Relaxed crystal structures

Mg2InAsTe2 (Cmc21), relaxed in r2SCAN+rVV10:
{"group": "Cmc2_1", "cell": {"a": 13.531, "b": 7.707, "c": 7.262}, "sites": [["Mg", "8b", 0.1587, 0.3265, 0.994], ["In", "4a", 0, 0.1307, 0.5267], ["Te", "8b", 0.1633, 0.3255, 0.3806], ["As", "4a", 0, 0.1757, 0.8814]]}

Mg2InAsTe2 (P63mc), relaxed in r2SCAN+rVV10:
{"group": "P6_3mc", "cell": {"a": 13.448, "c": 7.239}, "sites": [["In", "6c", 0.0992, 0.9008, 0.01], ["As", "6c", 0.1096, 0.8904, 0.3745], ["Mg", "6c", 0.7848, 0.2152, 0.9931], ["Te", "6c", 0.7828, 0.2172, 0.3794], ["Mg", "6c", 0.4452, 0.5548, 0.998], ["Te", "6c", 0.4428, 0.5572, 0.3798]]}

MgInAlAs2Te (P63mc), relaxed in r2SCAN+rVV10:
{"group": "P6_3mc", "cell": {"a": 12.873, "c": 6.914}, "sites": [["Mg", "6c", 0.1225, 0.8775, 0.99], ["Te", "6c", 0.1129, 0.8871, 0.3844], ["In", "6c", 0.7673, 0.2327, 0.0072], ["As", "6c", 0.7687, 0.2313, 0.3871], ["Al", "6c", 0.441, 0.559, -0.0015], ["As", "6c", 0.4519, 0.5481, 0.3599]]}

Be2InAsTe2 (Cmc21), relaxed in r2SCAN+rVV10:
{"group": "Cmc2_1", "cell": {"a": 12.141, "b": 7.053, "c": 6.734}, "sites": [["Be", "8b", 0.161, 0.3299, 0.98], ["In", "4a", 0, 0.1448, 0.5147], ["Te", "8b", 0.1806, 0.3467, 0.3462], ["As", "4a", 0, 0.2057, 0.895]]}

MgBeInAsTe2 (P63mc), relaxed in r2SCAN+rVV10:
{"group": "P6_3mc", "cell": {"a": 12.738, "c": 7.069}, "sites": [["In", "6c", 0.1049, 0.8951, 0.01], ["As", "6c", 0.12, 0.88, 0.3827], ["Be", "6c", 0.7801, 0.2199, 0.9835], ["Te", "6c", 0.7799, 0.2201, 0.3321], ["Mg", "6c", 0.4463, 0.5537, -0.0068], ["Te", "6c", 0.4354, 0.5646, 0.381]]}

Ba2InAsTe2 (Pnma), relaxed in r2SCAN+rVV10:
{"group": "Pnma", "cell": {"a": 10.066, "b": 4.547, "c": 18.666}, "sites": [["Ba", "4c", 0.4275, 0.25, 0.7148], ["Ba", "4c", 0.2162, 0.25, 0.4612], ["In", "4c", 0.3755, 0.25, 0.1311], ["Te", "4c", 0.3082, 0.25, 0.2799], ["Te", "4c", 0.119, 0.25, 0.0685], ["As", "4c", 0.9937, 0.25, 0.6014]]}

MgInAlAs2Te (Cc), relaxed in r2SCAN+rVV10:
{"group": "Cc", "cell": {"a": 7.413, "b": 12.944, "c": 7.269, "beta": 108.03}, "sites": [["Al", "4a", 0.975, 0.08, 0.992], ["Mg", "4a", 0.0122, 0.4056, 0.0107], ["In", "4a", 0.0082, 0.7696, 0.9916], ["Te", "4a", 0.3542, 0.0866, 0.1101], ["As", "4a", 0.3766, 0.4277, 0.1367], ["As", "4a", 0.3771, 0.7396, 0.1128]]}

Be2InAsTe2 (Cc), relaxed in r2SCAN+rVV10:
{"group": "Cc", "cell": {"a": 7.046, "b": 12.264, "c": 7.096, "beta": 109.06}, "sites": [["In", "4a", 0.982, 0.072, 0.982], ["Be", "4a", 0.0212, 0.4155, 0.0115], ["Be", "4a", 0.9956, 0.7532, 0.0109], ["Te", "4a", 0.407, 0.0815, 0.1424], ["As", "4a", 0.352, 0.396, 0.1014], ["Te", "4a", 0.3675, 0.7641, 0.1411]]}

AgMgInTe3 (C2221), relaxed in r2SCAN+rVV10:
{"group": "C222_1", "cell": {"a": 6.485, "b": 19.098, "c": 6.471}, "sites": [["Mg", "4b", 0, 0.2481, 0.25], ["Ag", "4b", 0, 0.5862, 0.25], ["In", "4b", 0, 0.9187, 0.25], ["Te", "8c", 0.2509, 0.8327, 1.0048], ["Te", "4a", 0.7403, 0, 0]]}
